Relaxed point defects in MgGa2Te4 (I-4)

Each is one defect in a periodic cell, named by the atoms that it adds and removes. Nearby atoms may have rearranged, and its site needn't be the most stable one. Unless it was free, the lattice is the bulk crystal's, which may come from another functional.

Ga in place of one Mg atom (Ga17Mg7Te32, charge -1), relaxed in r2SCAN:
56
Lattice="-12.4478 0 0 0 -12.4478 0 -6.2239 -6.2239 11.8099" pbc="T T T"
Ga -9.353 -9.274 0.034
Ga -3.207 -3.137 0.056
Ga -12.295 -0.371 0.22
Te -10.824 -4.539 1.537
Te -4.53 -10.863 1.589
Te -10.749 -10.771 1.637
Te -7.877 -7.764 1.607
Te -1.69 -7.773 1.581
Te -4.607 -4.731 1.611
Te -7.918 -1.572 1.551
Te -1.978 -1.625 1.79
Ga -12.443 -9.279 2.939
Ga -6.227 -9.342 2.937
Ga -12.555 -3.082 2.938
Ga -6.251 -3.128 2.909
Te -4.695 -13.894 4.236
Te -10.975 -13.862 4.271
Te -7.73 -11.03 4.296
Te -13.988 -10.942 4.311
Te -4.719 -7.656 4.32
Te -10.874 -7.644 4.271
Te -13.922 -4.83 4.348
Te -7.789 -4.748 4.319
Mg -3.106 -3.118 5.834
Mg -9.361 -15.498 5.915
Ga -6.182 -12.482 5.915
Ga -12.472 -12.419 5.886
Mg -9.32 -9.349 5.859
Ga -12.329 -6.218 5.938
Ga -6.245 -6.197 5.902
Mg -15.55 -9.276 5.959
Te -13.909 -13.969 7.469
Te -7.678 -13.982 7.54
Te -11.018 -10.898 7.483
Te -4.806 -10.876 7.509
Te -7.661 -7.759 7.486
Te -13.817 -7.716 7.502
Te -4.787 -4.654 7.471
Te -10.947 -4.659 7.567
Ga -15.563 -12.412 8.833
Ga -9.347 -12.43 8.846
Ga -15.529 -6.191 8.793
Ga -9.275 -6.215 8.92
Te -17.003 -8.018 9.92
Te -14.072 -16.96 10.224
Te -10.816 -14.159 10.193
Te -17.086 -14.079 10.206
Te -13.989 -10.816 10.208
Te -7.859 -10.726 10.23
Te -10.882 -7.889 10.216
Te -7.685 -17.153 10.368
Ga -15.554 -9.303 11.701
Mg -12.456 -18.639 11.797
Ga -9.261 -15.605 11.787
Mg -12.43 -12.523 11.779
Mg -6.24 -12.41 11.792

Ga in place of one Mg atom (Ga33Mg15Te64, charge +1), relaxed in r2SCAN:
112
Lattice="0 -12.4478 -11.8099 -12.4478 0 -11.8099 12.4478 0 -11.8099" pbc="T T T"
Ga -0.048 -9.365 -32.457
Te -1.548 -11.036 -31.096
Mg 3.119 -9.336 -29.496
Te -4.808 -10.919 -27.903
Te 1.424 -10.905 -27.901
Te -1.426 -7.764 -27.921
Ga 3.112 -12.445 -26.569
Ga 3.11 -6.227 -26.571
Te -7.81 -10.781 -25.234
Te -1.585 -10.772 -25.224
Te 4.64 -10.763 -25.226
Te -4.64 -7.893 -25.215
Te 1.587 -7.896 -25.213
Te -1.561 -4.549 -25.243
Mg 6.214 -12.44 -23.626
Ga 9.346 -9.355 -23.563
Ga -3.109 -9.335 -23.625
Ga 3.114 -9.338 -23.617
Mg -6.224 -6.224 -23.603
Mg -0.008 -6.232 -23.613
Ga 3.105 -3.093 -23.564
Te -10.846 -10.946 -22.082
Te -1.604 -1.501 -22.079
Te -4.549 -10.865 -22.029
Te 1.68 -10.865 -22.018
Te 7.9 -10.886 -21.997
Te -7.95 -7.844 -22.024
Te -1.691 -7.802 -22.012
Te 4.547 -7.802 -22.02
Te -4.501 -4.603 -22.025
Te 1.673 -4.641 -22.007
Ga -6.226 -9.339 -20.68
Ga -0.004 -9.334 -20.678
Ga 6.217 -9.333 -20.659
Ga 6.229 -3.113 -20.659
Ga 0.047 -3.083 -20.645
Te -7.742 -10.999 -19.298
Te -1.538 -11.016 -19.337
Te 4.686 -11.02 -19.319
Te -10.923 -7.704 -19.33
Te 7.752 -7.661 -19.314
Te -4.705 -7.647 -19.339
Te 1.523 -7.648 -19.333
Te -7.742 -4.802 -19.338
Te 4.697 -4.787 -19.313
Te -1.525 -4.746 -19.329
Te -4.704 -1.448 -19.298
Te 1.55 -1.413 -19.286
Ga -0.001 -12.446 -17.749
Ga 6.212 -12.438 -17.706
Mg -3.115 -9.327 -17.747
Mg 3.112 -9.319 -17.73
Mg 9.317 -9.335 -17.696
Ga -6.224 -6.224 -17.717
Ga 0.01 -6.209 -17.727
Ga 6.225 -6.223 -17.714
Ga 12.438 -6.239 -17.729
Mg -3.121 -3.112 -17.687
Mg 3.13 -3.113 -17.694
Ga 0.001 -0.001 -17.68
Ga 6.238 -0.007 -17.705
Te -4.757 -10.91 -16.1
Te 1.407 -10.898 -16.137
Te -7.642 -7.75 -16.098
Te 4.792 -7.757 -16.116
Te -1.449 -7.743 -16.138
Te -11.002 -4.704 -16.136
Te -4.809 -4.696 -16.095
Te 1.422 -4.682 -16.106
Te 7.655 -4.689 -16.112
Te -7.693 -1.532 -16.105
Te -1.428 -1.542 -16.094
Te 4.806 -1.526 -16.096
Ga 3.086 -12.406 -14.792
Ga -3.11 -6.221 -14.762
Ga 3.114 -6.22 -14.777
Ga 9.334 -6.228 -14.775
Ga -3.113 -0.003 -14.759
Te -4.597 -7.942 -13.405
Te 1.563 -7.898 -13.433
Te -1.587 -4.554 -13.402
Te 4.64 -4.557 -13.406
Te -7.847 -4.507 -13.406
Te -4.64 -1.685 -13.416
Te 1.586 -1.677 -13.413
Te 7.812 -1.667 -13.424
Te -10.938 -1.608 -13.351
Te -1.509 -10.844 -13.349
Ga 3.091 -9.347 -11.866
Ga 9.358 -3.101 -11.865
Mg -6.224 -6.225 -11.821
Mg 0.006 -6.216 -11.802
Ga -3.113 -3.109 -11.807
Ga 3.111 -3.113 -11.815
Mg -6.216 -0.008 -11.815
Mg 0 0 -11.81
Te -1.678 -7.804 -10.191
Te -4.551 -4.643 -10.214
Te 1.687 -4.642 -10.205
Te -7.904 -1.559 -10.184
Te -1.683 -1.579 -10.205
Te 4.545 -1.579 -10.215
Ga 0.002 -3.111 -8.868
Ga 6.225 -3.107 -8.87
Te -1.523 -4.8 -7.524
Te -4.685 -1.428 -7.509
Te 1.537 -1.431 -7.524
Mg -3.112 -3.128 -5.92
Mg 3.114 -3.121 -5.936
Te -1.409 -1.549 -4.33
Ga -3.087 -0.041 -2.983
Ga 0.001 -0.002 -0.006

Mg in place of one Ga atom (Ga31Mg17Te64, charge -1), relaxed in r2SCAN:
112
Lattice="0 -12.4478 -11.8099 -12.4478 0 -11.8099 12.4478 0 -11.8099" pbc="T T T"
Te -1.615 -11.1 -31.081
Ga 6.216 -12.44 -29.52
Mg -3.094 -9.38 -29.516
Te -4.805 -10.926 -27.896
Te 1.414 -10.923 -27.934
Te -1.42 -7.745 -27.939
Ga 3.091 -12.438 -26.592
Ga -3.098 -6.237 -26.591
Te -7.773 -10.774 -25.274
Te -1.588 -10.779 -25.227
Te 4.626 -10.776 -25.223
Te -4.63 -7.898 -25.221
Te 1.586 -7.894 -25.228
Te -1.589 -4.553 -25.222
Mg -12.406 -12.427 -23.621
Mg -6.247 -12.442 -23.61
Mg 6.227 -12.441 -23.624
Ga -9.33 -9.411 -23.631
Ga -3.114 -9.348 -23.621
Ga 3.113 -9.323 -23.623
Mg 0.006 -6.218 -23.623
Te -10.682 -10.954 -22.06
Te 7.901 -10.841 -22.052
Te -4.549 -10.869 -22.011
Te 1.673 -10.861 -22.03
Te -7.907 -7.827 -22.045
Te -1.68 -7.806 -22.024
Te 4.544 -7.8 -22.009
Te -4.551 -4.635 -22.029
Te 1.678 -4.637 -22.016
Te -1.673 -1.574 -22.032
Ga -6.237 -9.334 -20.67
Ga -0.003 -9.335 -20.67
Ga 6.235 -9.338 -20.672
Ga -6.227 -3.111 -20.659
Ga -0.001 -3.102 -20.668
Te -7.758 -10.999 -19.295
Te -1.523 -11.009 -19.305
Te 4.701 -11.012 -19.318
Te -4.702 -7.662 -19.316
Te 1.522 -7.665 -19.305
Te 7.756 -7.674 -19.297
Te -10.83 -7.567 -19.266
Te -7.76 -4.801 -19.338
Te -1.533 -4.786 -19.322
Te 4.703 -4.784 -19.306
Te -4.69 -1.424 -19.338
Te 1.498 -1.437 -19.284
Mg -9.356 -9.291 -17.703
Mg -3.117 -9.329 -17.707
Mg 3.115 -9.344 -17.709
Ga -12.371 -6.21 -17.696
Ga -6.235 -6.222 -17.718
Ga -0.013 -6.221 -17.712
Ga 6.23 -6.23 -17.712
Mg -9.343 -3.133 -17.718
Mg -3.108 -3.091 -17.72
Mg 3.105 -3.107 -17.711
Mg 9.34 -3.117 -17.71
Ga -6.212 0 -17.719
Ga -0.076 -0.007 -17.701
Te -4.794 -10.914 -16.107
Te 1.434 -10.917 -16.103
Te -1.439 -7.751 -16.107
Te 4.789 -7.754 -16.114
Te -7.648 -7.739 -16.089
Te -4.801 -4.669 -16.137
Te 1.433 -4.702 -16.109
Te 7.653 -4.694 -16.102
Te -1.433 -1.569 -16.059
Te -7.652 -1.549 -16.142
Te 4.788 -1.527 -16.106
Te -11.02 -4.647 -16.049
Ga -9.326 -6.198 -14.753
Ga -3.135 -6.209 -14.776
Ga 3.102 -6.243 -14.751
Ga -9.316 -0.012 -14.775
Ga -3.125 -0.023 -14.755
Ga -3.104 -12.428 -14.749
Te -4.675 -7.898 -13.465
Te -1.594 -10.76 -13.394
Te 1.595 -7.913 -13.395
Te 4.636 -4.55 -13.419
Te -7.788 -4.541 -13.38
Te -1.597 -4.539 -13.432
Te -10.851 -1.683 -13.429
Te -4.659 -1.682 -13.381
Te 1.584 -1.674 -13.413
Te 7.811 -1.676 -13.42
Ga -3.119 -9.26 -11.823
Mg -6.203 -6.23 -11.801
Mg -0.045 -6.244 -11.815
Mg 6.217 -6.23 -11.811
Ga -9.333 -3.098 -11.802
Ga -3.113 -3.124 -11.804
Ga 3.106 -3.118 -11.816
Ga 9.341 -3.105 -11.815
Mg -0.009 -0.006 -11.813
Te -1.772 -7.713 -10.249
Te -4.532 -4.651 -10.185
Te 1.668 -4.646 -10.229
Te -7.922 -1.567 -10.179
Te -1.684 -1.583 -10.201
Te 4.546 -1.585 -10.217
Mg 0.001 -9.331 -8.856
Ga -6.226 -3.111 -8.874
Ga -0.001 -3.122 -8.86
Te -1.5 -4.786 -7.474
Te -4.705 -1.441 -7.494
Te 1.531 -1.44 -7.511
Ga 0.012 -0.002 -5.902
Te -1.438 -1.519 -4.303
